Relaxed surfaces of Nb2CAs (P63/mmc)

Miller indices refer to the conventional cell with roughly a = 3.4 Å, c = 11.9 Å. A slab's termination, or an adsorbate's site, needn't be the most stable one. Unless it was free, the lattice is the bulk crystal's, which may come from another functional.

A (0001) slab (4 As, 4 C and 8 Nb atoms), relaxed in r2SCAN:
16
Lattice="3.3438 0 0 0 5.7916 0 0 0 26.6569" pbc="T T F"
As 1.672 4.928 7.375
Nb 0 3.899 9.21
Nb 1.672 0.893 9.278
C 1.672 2.903 10.332
C 0 5.759 10.319
Nb 0 1.926 11.485
Nb 1.672 4.806 11.522
As 1.672 0.948 13.333
As 0 3.844 13.324
Nb 0 1.911 15.135
Nb 1.672 4.822 15.172
C 0 0.007 16.324
C 1.672 2.863 16.338
Nb 1.672 1.004 17.447
Nb 0 3.789 17.379
As 0 2.032 19.281

A (0001) slab with H added as an adsorbate (8 As, 8 C, 1 H and 16 Nb atoms), relaxed in r2SCAN with the first 18 atoms held:
33
Lattice="3.3438 5.7916 0 -3.3438 5.7916 0 0 0 26.6569" pbc="T T F"
As -1.672 4.928 6.125
As 1.672 4.928 6.125
Nb 0 3.899 7.96
Nb -1.672 6.685 8.028
Nb 1.672 6.685 8.028
Nb 0 9.691 7.96
C -1.672 2.903 9.082
C 1.672 2.903 9.082
C 0 5.759 9.069
C 0 11.55 9.069
Nb 0 1.926 10.235
Nb 0 7.717 10.235
Nb -1.672 4.806 10.272
Nb 1.672 4.806 10.272
As 0 3.844 12.074
As -1.672 6.74 12.083
As 1.672 6.74 12.083
As 0 9.636 12.074
Nb 0.008 1.918 13.901
Nb -1.672 4.823 13.889
Nb 1.672 4.796 13.949
Nb -0.008 7.71 13.901
C -3.335 5.8 15.073
C -0.008 5.8 15.073
C -1.672 8.65 15.072
C 1.672 8.653 15.086
Nb -0.038 3.805 16.14
Nb 0.038 9.597 16.141
Nb -1.672 6.767 16.21
Nb 1.672 6.792 16.189
H -1.673 4.786 17.052
As 0.01 2.016 18.037
As -0.01 7.806 18.036
